Relaxed point defects in BiNbO4 (Pnna)

Each is one defect in a periodic cell, named by the atoms that it adds and removes. Nearby atoms may have rearranged, and its site needn't be the most stable one. Unless it was free, the lattice is the bulk crystal's, which may come from another functional.

Nb in place of one Bi atom (Bi15Nb17O64, charge +1, atomic moments summing to 0.9 μB), loosely relaxed in r2SCAN:
96
Lattice="11.42 0 0 5.71 0 -10.031 0 11.7281 0" pbc="T T T"
O 6.519 2.246 -10.022
O 9.381 2.205 -9.951
O 15.11 2.258 -9.992
O 10.584 9.477 -9.993
O 16.313 9.538 -9.96
O 8.08 4.708 -9.61
O 13.837 4.709 -9.616
O 6.184 7.026 -9.628
O 11.852 7.021 -9.623
Bi 9.976 5.842 -8.947
Bi 15.718 5.887 -8.95
Nb 7.737 2.922 -8.781
Nb 13.434 2.919 -8.795
Nb 6.54 8.8 -8.779
Nb 12.263 8.805 -8.795
Bi 9.981 0.01 -8.635
Bi 15.727 11.713 -8.632
O 13.867 1.158 -7.934
O 11.837 10.575 -7.947
O 8.095 1.17 -7.786
O 6.185 10.555 -7.793
O 9.414 3.638 -7.571
O 4.861 8.096 -7.582
O 12.277 3.638 -7.494
O 15.14 3.577 -7.512
O 13.419 8.078 -7.502
O 10.557 8.158 -7.516
O 6.57 3.55 -7.419
O 7.709 8.158 -7.434
O 10.999 1.177 -7.157
O 14.691 10.54 -7.174
O 5.344 1.019 -7.01
O 8.931 10.696 -7.035
Nb 7.138 0.001 -6.489
Bi 12.848 11.727 -6.423
Nb 4.911 2.894 -6.288
Nb 10.605 2.947 -6.288
Nb 3.673 8.782 -6.288
Nb 9.365 8.839 -6.289
Bi 7.138 5.864 -6.134
Bi 12.848 5.864 -6.135
O 3.321 6.99 -5.452
O 10.963 4.733 -5.44
O 5.368 4.588 -5.334
O 8.909 7.135 -5.345
O 6.796 1.686 -5.109
O 12.301 2.245 -5.102
O 13.397 9.47 -5.109
O 7.488 10.029 -5.127
O 9.485 2.247 -4.956
O 4.795 9.495 -4.969
O 3.788 2.238 -4.923
O 10.488 9.497 -4.93
O 8.134 4.663 -4.659
O 6.136 7.066 -4.666
O 13.859 4.697 -4.615
O 11.832 7.035 -4.624
Bi 4.318 5.867 -3.914
Bi 9.955 5.864 -3.915
Nb 7.731 2.84 -3.822
Nb 13.436 2.933 -3.775
Nb 12.261 8.793 -3.774
Nb 6.546 8.889 -3.822
Bi 4.308 0.002 -3.635
Bi 9.965 0.001 -3.642
O 11.868 10.577 -2.95
O 2.415 1.159 -2.932
O 8.167 1.177 -2.815
O 6.116 10.561 -2.826
O 6.437 3.503 -2.638
O 4.966 8.142 -2.554
O 7.839 8.218 -2.646
O 3.616 3.644 -2.465
O 9.309 3.601 -2.55
O 12.211 3.613 -2.517
O 2.065 8.102 -2.524
O 10.658 8.096 -2.475
O 10.982 1.173 -2.114
O 3.286 10.549 -2.121
O 5.228 1.127 -2.037
O 9.043 10.596 -2.05
Bi 1.424 11.723 -1.426
Nb 4.837 2.906 -1.264
Nb 10.547 2.931 -1.294
Nb 3.726 8.796 -1.289
Nb 9.439 8.824 -1.262
Bi 7.14 11.726 -1.343
Bi 1.428 5.86 -1.153
Bi 7.138 5.862 -1.092
O 10.957 4.726 -0.468
O 3.321 6.999 -0.47
O 5.288 4.678 -0.416
O 8.991 7.047 -0.425
O 6.536 2.249 -0.036
O 2.043 9.483 0
O 7.737 9.47 -0.045

Bi in place of one O atom (Bi17Nb16O63, charge +1), loosely relaxed in r2SCAN:
96
Lattice="11.42 0 0 5.71 0 -10.031 0 11.7281 0" pbc="T T T"
O 16.312 9.516 -9.964
O 15.107 2.26 -9.946
O 7.744 9.534 -9.933
O 10.641 9.539 -9.95
O 8.016 4.885 -9.714
O 11.873 7.046 -9.705
O 6.099 7.081 -9.656
O 13.808 4.722 -9.635
Bi 10.853 0.071 -9.178
Bi 10.067 6.023 -8.954
Nb 7.636 3.254 -8.924
Bi 15.682 5.85 -8.919
Nb 13.42 2.951 -8.786
Nb 12.375 8.762 -8.76
Nb 6.555 8.767 -8.685
Bi 15.71 11.717 -8.604
Bi 8.062 0.13 -8.363
O 13.788 1.123 -7.974
O 11.952 10.436 -7.775
O 6.194 10.538 -7.782
O 9.159 3.242 -7.598
O 6.385 3.723 -7.615
O 10.701 7.933 -7.559
O 13.595 8.033 -7.573
O 12.188 3.656 -7.528
O 14.985 3.704 -7.508
O 7.78 7.939 -7.496
O 4.966 8.068 -7.466
O 11.076 1.125 -7.169
O 9.036 10.323 -7.226
O 5.233 1.211 -7.101
O 14.786 10.576 -7.04
Bi 12.91 0.02 -6.329
Nb 10.577 2.848 -6.345
Nb 4.781 3.007 -6.261
Nb 9.449 8.754 -6.328
Bi 12.834 5.825 -6.181
Nb 3.745 8.778 -6.204
Bi 7.102 5.938 -6.111
Bi 6.7 0.127 -5.742
O 10.896 4.712 -5.587
O 5.214 4.702 -5.363
O 3.3 7.014 -5.404
O 8.989 6.986 -5.409
O 12.209 2.238 -5.073
O 6.521 2.318 -5.149
O 13.453 9.432 -5.083
O 3.634 2.199 -5.008
O 9.46 2.284 -4.964
O 7.759 9.447 -4.979
O 10.601 9.419 -4.976
O 4.89 9.444 -4.891
O 8.11 4.684 -4.638
O 13.78 4.691 -4.629
O 11.887 6.965 -4.596
O 6.151 6.996 -4.504
Bi 10.016 5.809 -3.958
Nb 13.376 2.942 -3.771
Nb 7.733 2.956 -3.783
Bi 4.239 5.876 -3.846
Nb 12.252 8.776 -3.801
Bi 10.008 11.704 -3.779
Nb 6.587 8.785 -3.691
Bi 4.265 0.016 -3.552
O 8 1.008 -3.293
O 11.872 10.566 -3.02
O 2.361 1.174 -2.905
O 6.129 10.509 -2.77
O 3.636 3.632 -2.597
O 9.277 3.533 -2.487
O 6.497 3.572 -2.522
O 12.162 3.623 -2.516
O 10.681 8.017 -2.462
O 4.879 8.079 -2.46
O 7.766 8.065 -2.411
O 2.023 8.156 -2.437
O 9.087 10.495 -2.224
O 10.861 1.149 -2.142
O 5.262 1.165 -2.048
O 3.256 10.597 -2.015
Bi 7.295 0.009 -1.468
Bi 1.317 0.007 -1.439
Nb 4.808 2.981 -1.281
Nb 10.559 2.928 -1.246
Bi 7.17 5.869 -1.187
Bi 1.333 6.113 -1.244
Nb 9.467 8.792 -1.246
Nb 3.726 8.86 -1.214
O 10.948 4.726 -0.452
O 5.214 4.776 -0.521
O 8.984 7.048 -0.375
O 3.245 7.102 -0.381
O 0.823 2.2 -0.04
O 3.577 2.302 -0.011
O 6.474 2.343 -0.014
O 7.767 9.579 -0.031

Bi in place of one O atom (Bi17Nb16O63, charge +3), loosely relaxed in r2SCAN:
96
Lattice="11.42 0 0 5.71 0 -10.031 0 11.7281 0" pbc="T T T"
O 6.533 2.142 -9.991
O 15.117 2.256 -9.966
O 10.63 9.512 -9.996
O 9.315 2.246 -9.941
O 8.097 4.821 -9.708
O 11.871 7.041 -9.716
O 6.139 7.066 -9.672
O 13.84 4.709 -9.615
Nb 13.501 2.891 -8.873
Nb 7.689 3.135 -8.907
Bi 10.003 5.944 -8.949
Bi 15.735 5.879 -8.912
Nb 12.313 8.753 -8.863
Bi 10.245 11.546 -8.852
Nb 6.572 8.803 -8.765
Bi 15.732 0.058 -8.636
O 12.013 10.611 -8.049
O 13.836 1.172 -7.911
O 6.147 10.52 -7.84
O 4.839 8.104 -7.653
O 9.424 3.73 -7.621
O 13.465 8.04 -7.555
O 10.649 8.15 -7.591
O 12.293 3.621 -7.508
O 15.083 3.644 -7.517
O 6.537 3.677 -7.518
O 7.766 8.057 -7.529
O 9.103 10.579 -7.339
O 10.754 1.138 -7.117
O 5.343 1.213 -7.149
O 14.819 10.622 -7.028
Bi 8.17 1.208 -6.615
Nb 10.748 3.082 -6.423
Nb 9.407 8.869 -6.368
Bi 12.868 11.71 -6.4
Nb 4.841 2.937 -6.27
Nb 3.628 8.716 -6.343
Bi 12.872 5.884 -6.153
Bi 7.168 5.864 -6.117
Bi 6.183 11.042 -5.744
O 3.309 6.968 -5.453
O 9.037 7.069 -5.474
O 5.275 4.667 -5.386
O 10.975 4.738 -5.42
O 6.657 2.288 -5.156
O 13.417 9.494 -5.153
O 12.226 2.23 -5.064
O 9.355 2.315 -5.14
O 7.627 9.455 -5.138
O 4.895 9.279 -5.043
O 10.553 9.536 -5.019
O 3.689 2.194 -4.941
O 13.81 4.692 -4.603
O 11.887 7.057 -4.646
O 8.127 4.762 -4.547
O 6.176 6.945 -4.54
Bi 4.26 5.793 -3.886
Bi 10.003 5.986 -3.923
Nb 13.392 2.939 -3.769
Nb 12.262 8.834 -3.811
Bi 10.014 0.003 -3.682
Nb 7.721 3.007 -3.71
Nb 6.575 8.645 -3.652
Bi 4.095 0.116 -3.502
O 8.115 1.172 -2.993
O 6.176 10.554 -3.043
O 11.895 10.607 -2.982
O 2.317 1.205 -2.809
O 3.64 3.622 -2.515
O 6.449 3.61 -2.503
O 9.343 3.604 -2.507
O 12.202 3.619 -2.472
O 7.881 7.999 -2.531
O 4.964 8.15 -2.498
O 10.683 8.093 -2.544
O 2.096 8.187 -2.548
O 9.021 10.514 -2.203
O 5.225 1.161 -2.051
O 10.92 1.154 -2.066
O 3.276 10.63 -1.954
Bi 7.171 11.675 -1.508
Nb 10.596 2.947 -1.282
Nb 3.676 8.819 -1.262
Bi 1.313 11.694 -1.315
Nb 4.802 2.945 -1.204
Bi 1.37 5.982 -1.21
Nb 9.5 8.805 -1.246
Bi 7.184 5.821 -1.143
O 3.291 7.049 -0.478
O 5.265 4.704 -0.401
O 11.019 4.693 -0.402
O 9.056 7.031 -0.421
O 7.787 9.454 -0.11
O 6.508 2.24 -0.022
O 2.059 9.477 -0.016
O 10.684 9.6 -0.041

Bi in place of one O atom (Bi17Nb16O63, charge +5), loosely relaxed in r2SCAN:
96
Lattice="11.42 0 0 5.71 0 -10.031 0 11.7281 0" pbc="T T T"
O 9.27 2.245 -9.963
O 15.082 2.211 -9.998
O 13.57 9.505 -10.024
O 7.896 9.56 -9.975
O 8.066 4.927 -9.788
O 6.133 7.097 -9.757
O 11.867 7.081 -9.713
O 13.85 4.701 -9.595
Nb 7.743 3.239 -9.175
Bi 10.045 6.068 -8.967
Nb 13.482 2.871 -8.89
Bi 15.74 5.846 -8.912
Nb 6.607 8.777 -8.832
Nb 12.346 8.797 -8.832
Bi 15.721 0.02 -8.613
Bi 10.051 11.468 -8.621
O 13.797 1.166 -7.912
O 6.107 10.466 -7.9
O 11.861 10.541 -7.933
O 4.862 8.075 -7.669
O 10.548 8.141 -7.71
O 9.249 3.316 -7.574
O 12.204 3.62 -7.581
O 15.078 3.6 -7.565
O 6.677 3.391 -7.529
O 7.732 8.036 -7.524
O 13.437 8.051 -7.487
O 14.686 10.529 -7.158
O 10.858 1.078 -7.06
O 5.269 1.112 -7.008
O 8.891 10.578 -7.033
Bi 7.948 1.778 -6.563
Nb 10.864 2.986 -6.352
Nb 3.689 8.734 -6.379
Bi 12.846 11.714 -6.383
Nb 4.784 2.899 -6.272
Nb 9.435 8.771 -6.306
Bi 12.905 5.912 -6.158
Bi 7.186 5.87 -6.12
Bi 6.612 10.864 -5.891
O 5.276 4.675 -5.509
O 10.939 4.736 -5.511
O 3.352 7.011 -5.453
O 9.096 6.991 -5.49
O 5.05 9.512 -5.206
O 12.216 2.237 -5.085
O 10.675 9.449 -5.077
O 6.598 2.327 -5.016
O 9.345 2.321 -5.027
O 7.752 9.255 -5.03
O 13.561 9.484 -5.028
O 3.648 2.22 -4.947
O 13.835 4.682 -4.636
O 6.182 6.966 -4.582
O 11.953 7.015 -4.591
O 8.109 4.755 -4.52
Bi 4.314 5.782 -3.943
Bi 10.05 5.909 -3.91
Nb 12.29 8.847 -3.827
Nb 13.397 2.98 -3.72
Bi 9.968 0.003 -3.642
Bi 4.171 0.148 -3.616
Nb 7.771 3.052 -3.566
Nb 6.522 8.643 -3.575
O 6.201 10.572 -3.085
O 11.837 10.601 -3.007
O 2.332 1.196 -2.899
O 8.115 1.208 -2.886
O 4.853 8.137 -2.605
O 10.634 8.056 -2.565
O 3.591 3.611 -2.493
O 6.396 3.661 -2.488
O 12.134 3.661 -2.544
O 9.317 3.704 -2.427
O 7.766 8.026 -2.385
O 1.989 8.2 -2.403
O 8.987 10.507 -2.165
O 5.206 1.177 -2.074
O 10.932 1.18 -2.12
O 3.266 10.61 -2.125
Bi 7.11 11.673 -1.458
Bi 1.326 11.717 -1.397
Bi 1.411 6.169 -1.343
Nb 3.698 8.924 -1.269
Nb 10.594 2.944 -1.227
Nb 4.835 2.97 -1.226
Nb 9.518 8.807 -1.248
Bi 7.21 5.849 -1.118
O 3.316 7.102 -0.5
O 5.248 4.705 -0.391
O 9.057 7.028 -0.396
O 11.088 4.606 -0.308
O 0.835 2.13 -0.078
O 6.507 2.236 -0.068
O 4.997 9.609 -0.053
O 10.743 9.605 -0.083

Bi in place of one O atom (Bi17Nb16O63, charge -1), loosely relaxed in r2SCAN:
96
Lattice="11.42 0 0 5.71 0 -10.031 0 11.7281 0" pbc="T T T"
O 15.126 2.254 -9.965
O 7.647 9.414 -9.935
O 10.583 9.513 -9.893
O 16.271 9.473 -9.878
O 8.198 4.783 -9.816
O 13.833 4.692 -9.671
O 11.905 7.039 -9.689
O 6.154 6.995 -9.538
Bi 10.652 0.088 -9.18
Bi 10.078 5.921 -8.969
Bi 15.718 5.833 -8.88
Nb 13.429 2.948 -8.805
Nb 7.625 3.219 -8.847
Nb 12.335 8.774 -8.766
Nb 6.496 8.773 -8.624
Bi 15.706 11.685 -8.588
Bi 7.939 0.416 -8.296
O 13.78 1.122 -7.993
O 11.926 10.493 -7.839
O 9.261 3.579 -7.6
O 12.2 3.707 -7.575
O 6.36 3.793 -7.61
O 13.586 8.087 -7.569
O 14.989 3.647 -7.497
O 10.718 7.98 -7.517
O 5.867 10.298 -7.523
O 4.935 7.804 -7.427
O 7.773 8.054 -7.397
O 11.059 1.214 -7.243
O 5.2 1.197 -7.096
O 9.176 10.476 -7.102
O 14.694 10.581 -7.04
Bi 12.848 0.037 -6.378
Nb 10.58 2.924 -6.382
Nb 3.786 8.795 -6.269
Nb 9.465 8.84 -6.34
Nb 4.805 2.995 -6.243
Bi 12.839 5.883 -6.173
Bi 7.135 5.997 -6.088
Bi 6.633 11.697 -5.761
O 10.948 4.74 -5.54
O 5.211 4.721 -5.367
O 8.979 7.043 -5.35
O 3.268 7.063 -5.389
O 6.542 2.313 -5.166
O 12.242 2.274 -5.104
O 13.474 9.442 -5.081
O 3.666 2.191 -4.975
O 9.459 2.299 -5.022
O 4.875 9.417 -4.883
O 10.59 9.437 -4.897
O 7.715 9.54 -4.947
O 8.147 4.692 -4.665
O 13.8 4.713 -4.655
O 11.89 6.994 -4.58
O 6.162 7.011 -4.472
Bi 10.015 5.84 -3.947
Bi 4.22 5.888 -3.862
Nb 7.753 2.945 -3.835
Nb 13.394 2.954 -3.781
Nb 12.279 8.804 -3.8
Bi 10.018 11.676 -3.756
Nb 6.574 8.795 -3.655
Bi 4.241 0.001 -3.572
O 8.047 1.04 -3.228
O 11.9 10.582 -3
O 2.369 1.222 -2.872
O 6.112 10.515 -2.741
O 6.562 3.64 -2.56
O 3.676 3.683 -2.645
O 9.321 3.562 -2.514
O 12.189 3.658 -2.528
O 2.064 8.179 -2.453
O 4.896 8.11 -2.42
O 7.803 8.085 -2.42
O 10.704 8.051 -2.408
O 5.317 1.209 -2.172
O 10.887 1.174 -2.16
O 9.108 10.534 -2.161
O 3.298 10.654 -1.89
Bi 1.337 0.03 -1.395
Bi 7.255 0.045 -1.435
Nb 10.573 2.931 -1.263
Nb 4.861 2.996 -1.349
Bi 7.201 5.859 -1.184
Bi 1.37 6.038 -1.167
Nb 3.686 8.847 -1.188
Nb 9.457 8.79 -1.225
O 10.987 4.731 -0.454
O 5.279 4.786 -0.544
O 9.02 7.046 -0.348
O 3.269 7.089 -0.349
O 0.848 2.241 -0.068
O 3.688 2.325 -0.083
O 6.528 2.327 -0.081
O 7.728 9.572 -0.051

Bi in place of one O atom (Bi17Nb16O63, charge -3), loosely relaxed in r2SCAN:
96
Lattice="11.42 0 0 5.71 0 -10.031 0 11.7281 0" pbc="T T T"
O 9.452 2.278 -10.016
O 7.676 9.396 -9.962
O 16.334 9.448 -10.013
O 15.143 2.294 -9.915
O 10.599 9.464 -9.907
O 8.252 4.765 -9.78
O 11.94 7.035 -9.657
O 13.831 4.708 -9.639
O 6.184 6.99 -9.631
Bi 10.386 0.085 -9.094
Nb 7.586 3.206 -8.858
Bi 15.751 5.813 -8.921
Bi 10.111 5.925 -8.943
Nb 13.402 2.949 -8.801
Nb 12.363 8.798 -8.76
Nb 6.506 8.696 -8.66
Bi 15.682 11.652 -8.571
Bi 7.554 0.373 -8.156
O 13.677 1.139 -7.983
O 11.893 10.475 -7.849
O 12.069 3.664 -7.682
O 6.303 3.852 -7.669
O 13.683 8.146 -7.583
O 9.161 3.521 -7.515
O 10.799 7.925 -7.493
O 7.819 7.979 -7.483
O 5.474 9.951 -7.514
O 14.886 3.68 -7.408
O 5.063 7.575 -7.386
O 10.903 1.173 -7.188
O 5.12 1.323 -7.231
O 9.118 10.323 -7.214
O 14.632 10.664 -6.969
Bi 12.757 0.028 -6.366
Nb 3.933 8.857 -6.382
Nb 10.545 2.945 -6.349
Nb 4.801 2.964 -6.281
Nb 9.527 8.789 -6.337
Bi 12.934 5.953 -6.186
Bi 7.123 5.99 -6.121
O 10.97 4.761 -5.588
O 3.349 7.054 -5.455
O 5.26 4.71 -5.39
O 9.008 7.038 -5.38
Bi 7.12 11.717 -5.346
O 12.291 2.303 -5.211
O 6.623 2.325 -5.12
O 13.561 9.415 -5.063
O 7.707 9.381 -4.974
O 10.66 9.526 -4.977
O 3.724 2.194 -4.937
O 9.508 2.353 -4.885
O 4.858 9.375 -4.846
O 13.826 4.72 -4.663
O 8.173 4.741 -4.638
O 11.936 7.022 -4.633
O 6.185 6.977 -4.469
Bi 10.071 5.857 -3.964
Bi 9.839 0.058 -3.859
Bi 4.255 5.894 -3.908
Nb 13.388 2.952 -3.816
Nb 12.326 8.85 -3.805
Nb 7.731 3.056 -3.742
Bi 4.314 11.716 -3.68
Nb 6.541 8.763 -3.632
O 2.334 1.2 -2.964
O 11.952 10.528 -2.936
O 8.152 1.331 -2.831
O 6.145 10.519 -2.756
O 12.119 3.652 -2.64
O 6.427 3.769 -2.606
O 3.583 3.658 -2.546
O 10.646 8.055 -2.546
O 9.268 3.789 -2.422
O 2.066 8.111 -2.447
O 4.891 8.08 -2.424
O 7.76 8.051 -2.385
O 5.298 1.233 -2.202
O 9.041 10.552 -2.2
O 10.901 1.219 -2.089
O 3.347 10.648 -1.935
Bi 1.333 0.066 -1.435
Bi 7.153 0.083 -1.319
Nb 10.529 2.938 -1.28
Nb 4.844 3 -1.318
Nb 9.463 8.828 -1.316
Bi 7.238 5.881 -1.171
Bi 1.464 5.983 -1.198
Nb 3.671 8.86 -1.199
O 11.079 4.711 -0.46
O 5.294 4.766 -0.501
O 9.068 7.047 -0.392
O 3.312 7.063 -0.352
O 6.602 2.33 -0.187
O 0.879 2.294 -0.148
O 7.769 9.568 -0.034

Bi in place of one O atom (Bi17Nb16O63, charge +2, atomic moments summing to 0.8 μB), loosely relaxed in r2SCAN:
96
Lattice="11.42 0 0 5.71 0 -10.031 0 11.7281 0" pbc="T T T"
O 6.553 2.147 -10.013
O 9.349 2.297 -9.987
O 15.138 2.26 -9.954
O 10.608 9.485 -9.977
O 8.094 4.822 -9.707
O 11.874 7.041 -9.702
O 6.141 7.063 -9.661
O 13.849 4.718 -9.611
Bi 10.204 11.647 -8.987
Nb 13.502 2.898 -8.873
Nb 7.704 3.133 -8.91
Bi 15.738 5.872 -8.902
Bi 10.022 5.957 -8.941
Nb 12.299 8.775 -8.831
Nb 6.574 8.799 -8.748
Bi 15.724 0.048 -8.635
O 13.8 1.142 -7.953
O 11.947 10.549 -7.981
O 6.147 10.514 -7.82
O 9.415 3.714 -7.62
O 4.845 8.096 -7.639
O 10.658 8.07 -7.567
O 12.285 3.617 -7.523
O 15.076 3.623 -7.519
O 6.521 3.674 -7.548
O 13.474 8.037 -7.545
O 7.771 8.052 -7.515
O 9.142 10.534 -7.313
O 5.342 1.202 -7.156
O 10.749 1.151 -7.164
O 14.806 10.62 -7.027
Bi 8.218 1.168 -6.726
Nb 10.74 3.075 -6.417
Nb 9.431 8.882 -6.374
Bi 12.832 11.694 -6.421
Nb 4.849 2.93 -6.272
Nb 3.631 8.722 -6.336
Bi 12.863 5.9 -6.153
Bi 7.181 5.877 -6.112
Bi 6.219 11.059 -5.729
O 9.018 7.064 -5.451
O 5.27 4.664 -5.394
O 10.971 4.742 -5.43
O 3.307 6.972 -5.45
O 6.644 2.27 -5.166
O 9.351 2.285 -5.16
O 12.215 2.232 -5.062
O 7.634 9.45 -5.109
O 13.424 9.49 -5.134
O 3.682 2.184 -4.955
O 4.902 9.289 -5.04
O 10.568 9.527 -4.992
O 8.144 4.736 -4.574
O 13.805 4.69 -4.618
O 11.889 7.052 -4.626
O 6.18 6.941 -4.529
Bi 4.262 5.791 -3.888
Bi 9.993 5.974 -3.923
Nb 13.391 2.941 -3.776
Nb 12.256 8.842 -3.797
Nb 7.72 2.975 -3.743
Bi 10.006 11.721 -3.662
Nb 6.566 8.65 -3.636
Bi 4.082 0.105 -3.509
O 8.1 1.162 -2.999
O 6.16 10.546 -3.008
O 11.906 10.611 -2.963
O 2.322 1.216 -2.8
O 3.655 3.644 -2.555
O 9.35 3.582 -2.52
O 12.211 3.626 -2.475
O 6.47 3.653 -2.53
O 7.862 8.008 -2.498
O 4.946 8.135 -2.499
O 10.677 8.099 -2.523
O 2.091 8.188 -2.533
O 9.016 10.516 -2.181
O 5.241 1.189 -2.112
O 10.922 1.153 -2.063
O 3.296 10.654 -1.919
Bi 7.132 11.695 -1.463
Nb 10.596 2.947 -1.284
Nb 4.838 2.977 -1.252
Bi 1.331 11.709 -1.284
Bi 1.37 5.985 -1.204
Nb 3.67 8.817 -1.249
Nb 9.491 8.814 -1.227
Bi 7.189 5.835 -1.138
O 3.287 7.049 -0.456
O 5.27 4.728 -0.423
O 11.014 4.704 -0.412
O 9.057 7.041 -0.397
O 6.55 2.28 -0.084
O 7.78 9.474 -0.08
O 2.038 9.463 -0.021
O 10.678 9.6 -0.015

Bi in place of one O atom (Bi17Nb16O63, charge +4, atomic moments summing to 0.8 μB), loosely relaxed in r2SCAN:
96
Lattice="11.42 0 0 5.71 0 -10.031 0 11.7281 0" pbc="T T T"
O 15.116 2.249 -9.979
O 7.823 9.53 -10.027
O 9.292 2.244 -9.935
O 8.058 4.885 -9.711
O 6.124 7.099 -9.731
O 11.861 7.05 -9.703
O 13.849 4.707 -9.616
Nb 7.709 3.195 -9.008
Nb 13.51 2.877 -8.892
Bi 15.734 5.861 -8.928
Bi 10.022 6.016 -8.943
Nb 12.315 8.777 -8.856
Nb 6.594 8.791 -8.801
Bi 10.146 11.507 -8.759
Bi 15.731 0.036 -8.639
O 11.941 10.588 -8.006
O 13.818 1.17 -7.918
O 6.132 10.496 -7.87
O 9.339 3.533 -7.571
O 4.858 8.095 -7.649
O 10.596 8.138 -7.642
O 6.585 3.549 -7.513
O 12.269 3.642 -7.547
O 15.083 3.631 -7.537
O 7.759 8.039 -7.543
O 13.446 8.061 -7.523
O 9.018 10.593 -7.196
O 10.785 1.131 -7.107
O 5.308 1.161 -7.092
O 14.765 10.588 -7.085
Bi 8.094 1.446 -6.559
Nb 10.818 3.049 -6.414
Nb 3.641 8.713 -6.371
Bi 12.863 11.706 -6.4
Nb 4.832 2.925 -6.284
Nb 9.411 8.838 -6.336
Bi 12.88 5.892 -6.155
Bi 7.181 5.856 -6.12
Bi 6.315 10.946 -5.795
O 10.961 4.751 -5.466
O 9.048 7.043 -5.472
O 5.284 4.669 -5.433
O 3.324 6.994 -5.445
O 12.235 2.242 -5.088
O 6.659 2.29 -5.111
O 9.375 2.301 -5.073
O 4.934 9.381 -5.091
O 7.674 9.385 -5.108
O 13.47 9.506 -5.096
O 10.604 9.486 -5.03
O 3.694 2.216 -4.936
O 13.824 4.694 -4.617
O 6.175 6.961 -4.575
O 11.913 7.042 -4.622
O 8.117 4.756 -4.53
Bi 4.286 5.786 -3.91
Bi 10.019 5.958 -3.919
Nb 13.404 2.952 -3.766
Nb 12.276 8.836 -3.816
Bi 9.995 11.723 -3.659
Bi 4.137 0.142 -3.553
Nb 7.749 3.025 -3.639
Nb 6.559 8.633 -3.618
O 6.19 10.553 -3.057
O 11.863 10.589 -2.97
O 2.327 1.191 -2.866
O 8.113 1.177 -2.947
O 3.623 3.614 -2.501
O 6.429 3.621 -2.49
O 9.338 3.632 -2.484
O 12.189 3.626 -2.504
O 7.854 7.997 -2.491
O 4.935 8.127 -2.531
O 10.674 8.066 -2.536
O 2.056 8.163 -2.486
O 9.004 10.504 -2.182
O 10.929 1.162 -2.093
O 3.27 10.61 -2.055
O 5.212 1.161 -2.045
Bi 7.145 11.669 -1.482
Bi 1.329 11.709 -1.353
Nb 10.616 2.95 -1.27
Bi 1.386 6.062 -1.271
Nb 3.679 8.859 -1.278
Nb 4.807 2.954 -1.198
Nb 9.513 8.802 -1.245
Bi 7.182 5.829 -1.13
O 3.298 7.077 -0.468
O 5.247 4.708 -0.391
O 11.037 4.686 -0.403
O 9.037 7.039 -0.4
O 7.802 9.47 -0.07
O 0.827 2.155 -0.013
O 6.511 2.247 -0.042
O 4.942 9.545 -0.003
O 10.697 9.61 -0.044

Bi in place of one O atom (Bi17Nb16O63, charge -2, atomic moments summing to 0.8 μB), loosely relaxed in r2SCAN:
96
Lattice="11.42 0 0 5.71 0 -10.031 0 11.7281 0" pbc="T T T"
O 9.43 2.31 -10.006
O 7.692 9.387 -9.987
O 15.117 2.261 -9.916
O 10.629 9.495 -9.943
O 8.196 4.781 -9.728
O 13.815 4.696 -9.648
O 6.177 6.988 -9.642
O 11.937 7.034 -9.644
Bi 10.362 0.097 -8.986
Nb 7.666 3.169 -8.856
Bi 15.739 5.818 -8.924
Bi 10.112 5.944 -8.94
Nb 13.399 2.953 -8.79
Nb 12.365 8.811 -8.774
Nb 6.466 8.713 -8.702
Bi 15.576 11.689 -8.564
Bi 7.464 0.226 -8.091
O 13.681 1.156 -7.923
O 11.94 10.509 -7.877
O 12.092 3.658 -7.64
O 6.398 3.783 -7.625
O 13.675 8.161 -7.586
O 5.381 9.928 -7.556
O 9.197 3.452 -7.505
O 10.752 7.992 -7.531
O 7.785 8.077 -7.482
O 14.928 3.675 -7.438
O 5.067 7.556 -7.394
O 5.179 1.317 -7.299
O 9.16 10.433 -7.342
O 10.894 1.154 -7.128
O 14.62 10.694 -6.916
Nb 9.49 8.85 -6.38
Nb 3.924 8.858 -6.39
Bi 12.755 0.014 -6.306
Nb 4.834 2.96 -6.301
Nb 10.578 2.955 -6.293
Bi 12.941 5.943 -6.182
Bi 7.11 6.001 -6.166
O 10.96 4.782 -5.58
O 3.345 7.052 -5.46
O 5.262 4.72 -5.435
O 9.026 7.081 -5.448
Bi 7.115 0.028 -5.227
O 12.299 2.305 -5.182
O 6.641 2.353 -5.1
O 13.553 9.414 -5.059
O 3.749 2.186 -4.964
O 7.706 9.413 -5
O 10.645 9.563 -5.042
O 4.855 9.378 -4.856
O 9.521 2.384 -4.833
O 11.92 7.045 -4.665
O 13.817 4.726 -4.645
O 8.144 4.789 -4.626
O 6.181 6.985 -4.517
Bi 10.053 5.931 -3.984
Bi 4.266 5.896 -3.926
Bi 9.89 0.073 -3.809
Nb 13.415 2.947 -3.786
Nb 12.323 8.845 -3.804
Nb 7.762 3.089 -3.738
Nb 6.54 8.754 -3.662
Bi 4.311 11.708 -3.711
O 2.339 1.186 -2.962
O 11.913 10.539 -2.953
O 8.14 1.325 -2.824
O 6.146 10.499 -2.771
O 3.614 3.643 -2.556
O 12.162 3.61 -2.578
O 6.46 3.743 -2.554
O 10.61 8.07 -2.611
O 2.046 8.095 -2.459
O 9.295 3.784 -2.4
O 7.764 8.033 -2.428
O 4.895 8.061 -2.443
O 5.277 1.2 -2.173
O 9.016 10.566 -2.202
O 10.912 1.203 -2.064
O 3.323 10.602 -1.991
Bi 1.351 0.034 -1.43
Bi 7.161 0.068 -1.361
Nb 10.536 2.933 -1.251
Nb 4.861 2.981 -1.31
Nb 9.449 8.821 -1.336
Bi 7.214 5.876 -1.173
Bi 1.467 5.983 -1.2
Nb 3.69 8.863 -1.208
O 5.278 4.758 -0.482
O 11.101 4.668 -0.413
O 3.318 7.048 -0.373
O 9.075 7.033 -0.423
O 6.561 2.285 -0.127
O 10.649 9.445 -0.051
O 7.788 9.542 -0.053
O 0.881 2.197 -0.042
